Relaxed structures from a DFT study of SiI adsorbed on Mo/Si-terminated tetragonal MoSi2(110)

They can include metastable forms and reference structures, such as a clean host or a free molecule. Learned potentials proposed many of the starting structures, and made any amorphous part.

A slab (IMo28Si57), relaxed in rev-vdW-DF2 with the first 42 atoms held:
86
Lattice="12.0174 0 0 -6.0044 10.4182 0 0 0 25" pbc="T T F"
Si 10.746 0.245 6
Mo 8.155 0.744 6
Si 5.564 1.243 6
Si 3.021 1.733 6
Mo 0.43 2.232 6
Si 9.857 2.732 6
Si 7.314 3.222 6
Mo 4.723 3.721 6
Si 2.132 4.22 6
Si -0.411 4.71 6
Mo -3.002 5.209 6
Si 6.424 5.708 6
Si 3.881 6.198 6
Mo 1.29 6.697 6
Si -1.301 7.197 6
Si -3.844 7.686 6
Mo 5.583 8.186 6
Si 2.992 8.685 6
Si 0.449 9.175 6
Mo -2.142 9.674 6
Si -4.733 10.173 6
Mo 0 0 8.274
Si 9.426 0.499 8.274
Si 6.884 0.989 8.274
Mo 4.293 1.488 8.274
Si 1.702 1.988 8.274
Si -0.841 2.477 8.274
Mo 8.585 2.977 8.274
Si 5.994 3.476 8.274
Si 3.451 3.966 8.274
Mo 0.86 4.465 8.274
Si -1.731 4.964 8.274
Si 7.744 5.454 8.274
Mo 5.153 5.953 8.274
Si 2.562 6.452 8.274
Si 0.019 6.942 8.274
Mo -2.572 7.441 8.274
Si 6.854 7.941 8.274
Si 4.312 8.431 8.274
Mo 1.721 8.93 8.274
Si -0.871 9.429 8.274
Si -3.413 9.919 8.274
Mo 8.151 0.751 10.51
Mo 0.431 2.239 10.501
Mo 4.722 3.713 10.5
Mo -2.997 5.202 10.51
Mo 1.29 6.691 10.512
Si -3.821 7.68 10.533
Si 2.97 8.69 10.533
Mo -2.142 9.681 10.512
Si 10.748 0.252 10.6
Si 5.564 1.249 10.567
Si 3.015 1.735 10.562
Si 9.861 2.727 10.563
Si 7.31 3.227 10.563
Si 2.138 4.218 10.563
Si -0.411 4.705 10.568
Si 6.422 5.702 10.603
Si 3.883 6.193 10.604
Si -1.282 7.192 10.551
Mo 5.583 8.185 10.589
Si 0.431 9.181 10.551
Si -4.734 10.178 10.601
Mo 4.29 1.518 12.712
Mo 8.585 2.978 12.712
Mo 0.862 4.436 12.713
Mo -2.522 7.43 12.69
Mo 1.671 8.945 12.69
Si 9.363 0.516 12.846
Si 6.895 0.997 12.816
Si 1.67 1.964 12.798
Si -0.816 2.451 12.801
Si 5.972 3.502 12.8
Si 3.481 3.99 12.798
Si -1.744 4.96 12.817
Si 7.807 5.444 12.846
Mo 5.154 5.954 12.793
Si 0.061 6.93 12.832
Si 7.058 7.914 12.807
Si 4.113 8.487 12.806
Si -0.911 9.443 12.83
Mo 6.01 10.408 12.786
Si 2.502 6.455 12.859
Si -3.352 9.921 12.858
Si 5.572 8.132 14.501
I 5.599 8.257 16.968

A slab (IMo28Si57), relaxed in rev-vdW-DF2 with the first 42 atoms held:
86
Lattice="12.0174 0 0 -6.0044 10.4182 0 0 0 25" pbc="T T F"
Si 10.746 0.245 6
Mo 8.155 0.744 6
Si 5.564 1.243 6
Si 3.021 1.733 6
Mo 0.43 2.232 6
Si 9.857 2.732 6
Si 7.314 3.222 6
Mo 4.723 3.721 6
Si 2.132 4.22 6
Si -0.411 4.71 6
Mo -3.002 5.209 6
Si 6.424 5.708 6
Si 3.881 6.198 6
Mo 1.29 6.697 6
Si -1.301 7.197 6
Si -3.844 7.686 6
Mo 5.583 8.186 6
Si 2.992 8.685 6
Si 0.449 9.175 6
Mo -2.142 9.674 6
Si -4.733 10.173 6
Mo 0 0 8.274
Si 9.426 0.499 8.274
Si 6.884 0.989 8.274
Mo 4.293 1.488 8.274
Si 1.702 1.988 8.274
Si -0.841 2.477 8.274
Mo 8.585 2.977 8.274
Si 5.994 3.476 8.274
Si 3.451 3.966 8.274
Mo 0.86 4.465 8.274
Si -1.731 4.964 8.274
Si 7.744 5.454 8.274
Mo 5.153 5.953 8.274
Si 2.562 6.452 8.274
Si 0.019 6.942 8.274
Mo -2.572 7.441 8.274
Si 6.854 7.941 8.274
Si 4.312 8.431 8.274
Mo 1.721 8.93 8.274
Si -0.871 9.429 8.274
Si -3.413 9.919 8.274
Mo 8.156 0.75 10.502
Mo 0.431 2.237 10.515
Mo 4.725 3.716 10.512
Mo 9.014 5.207 10.511
Mo 5.581 8.185 10.51
Mo -2.145 9.676 10.51
Si 10.74 0.245 10.561
Si 5.568 1.239 10.565
Si 3.018 1.735 10.565
Si 9.861 2.732 10.562
Si 7.314 3.218 10.563
Si 2.136 4.216 10.594
Si -0.416 4.709 10.596
Si 6.436 5.703 10.559
Si 3.894 6.193 10.552
Mo 1.288 6.686 10.588
Si -1.313 7.199 10.551
Si -3.857 7.69 10.557
Si 2.994 8.689 10.588
Si 0.449 9.181 10.586
Si -4.734 10.175 10.562
Mo 0.001 0.018 12.709
Mo 4.291 1.483 12.717
Mo 8.587 2.962 12.711
Mo 5.185 5.937 12.703
Mo -2.606 7.449 12.7
Si 9.4 0.506 12.802
Si 6.908 0.988 12.801
Si 1.676 1.976 12.804
Si -0.821 2.459 12.803
Si 5.982 3.469 12.811
Si 3.508 3.951 12.835
Mo 0.86 4.465 12.814
Si -1.79 4.967 12.84
Si 7.778 5.448 12.829
Si 2.696 6.431 12.846
Si 6.821 7.943 12.822
Si 4.36 8.432 12.838
Mo 1.727 8.964 12.759
Si -0.912 9.44 12.828
Si -3.4 9.919 12.81
Si -0.114 6.977 12.851
Si 1.315 6.798 14.661
I 0.812 4.279 15.665

A slab (IMo28Si57), relaxed in rev-vdW-DF2 with the first 42 atoms held:
86
Lattice="12.0174 0 0 -6.0044 10.4182 0 0 0 25" pbc="T T F"
Si 10.746 0.245 6
Mo 8.155 0.744 6
Si 5.564 1.243 6
Si 3.021 1.733 6
Mo 0.43 2.232 6
Si 9.857 2.732 6
Si 7.314 3.222 6
Mo 4.723 3.721 6
Si 2.132 4.22 6
Si -0.411 4.71 6
Mo -3.002 5.209 6
Si 6.424 5.708 6
Si 3.881 6.198 6
Mo 1.29 6.697 6
Si -1.301 7.197 6
Si -3.844 7.686 6
Mo 5.583 8.186 6
Si 2.992 8.685 6
Si 0.449 9.175 6
Mo -2.142 9.674 6
Si -4.733 10.173 6
Mo 0 0 8.274
Si 9.426 0.499 8.274
Si 6.884 0.989 8.274
Mo 4.293 1.488 8.274
Si 1.702 1.988 8.274
Si -0.841 2.477 8.274
Mo 8.585 2.977 8.274
Si 5.994 3.476 8.274
Si 3.451 3.966 8.274
Mo 0.86 4.465 8.274
Si -1.731 4.964 8.274
Si 7.744 5.454 8.274
Mo 5.153 5.953 8.274
Si 2.562 6.452 8.274
Si 0.019 6.942 8.274
Mo -2.572 7.441 8.274
Si 6.854 7.941 8.274
Si 4.312 8.431 8.274
Mo 1.721 8.93 8.274
Si -0.871 9.429 8.274
Si -3.413 9.919 8.274
Mo 8.15 0.751 10.51
Mo 0.431 2.239 10.5
Mo 4.721 3.714 10.501
Mo -2.998 5.202 10.51
Mo 1.29 6.69 10.512
Si -3.821 7.681 10.532
Si 2.97 8.691 10.532
Mo -2.142 9.681 10.512
Si 10.748 0.251 10.602
Si 5.564 1.248 10.568
Si 3.015 1.735 10.563
Si 9.86 2.727 10.563
Si 7.31 3.226 10.563
Si 2.138 4.218 10.563
Si -0.411 4.704 10.567
Si 6.422 5.702 10.601
Si 3.882 6.193 10.602
Si -1.283 7.191 10.551
Mo 5.583 8.186 10.589
Si 0.431 9.18 10.551
Si -4.734 10.178 10.603
Mo 4.29 1.517 12.712
Mo 8.585 2.976 12.712
Mo 0.862 4.435 12.712
Mo -2.523 7.428 12.69
Mo 1.67 8.942 12.69
Si 9.363 0.511 12.846
Si 6.896 0.994 12.817
Si 1.67 1.963 12.798
Si -0.818 2.45 12.8
Si 5.97 3.503 12.801
Si 3.482 3.989 12.798
Si -1.743 4.958 12.816
Si 7.807 5.439 12.846
Mo 5.155 5.96 12.788
Si 0.06 6.929 12.831
Si 7.054 7.895 12.805
Si 4.11 8.468 12.806
Si -0.912 9.441 12.831
Mo 6.011 10.412 12.79
Si 2.501 6.452 12.858
Si -3.353 9.918 12.859
Si 5.585 8.196 14.501
I 5.579 8.18 16.971
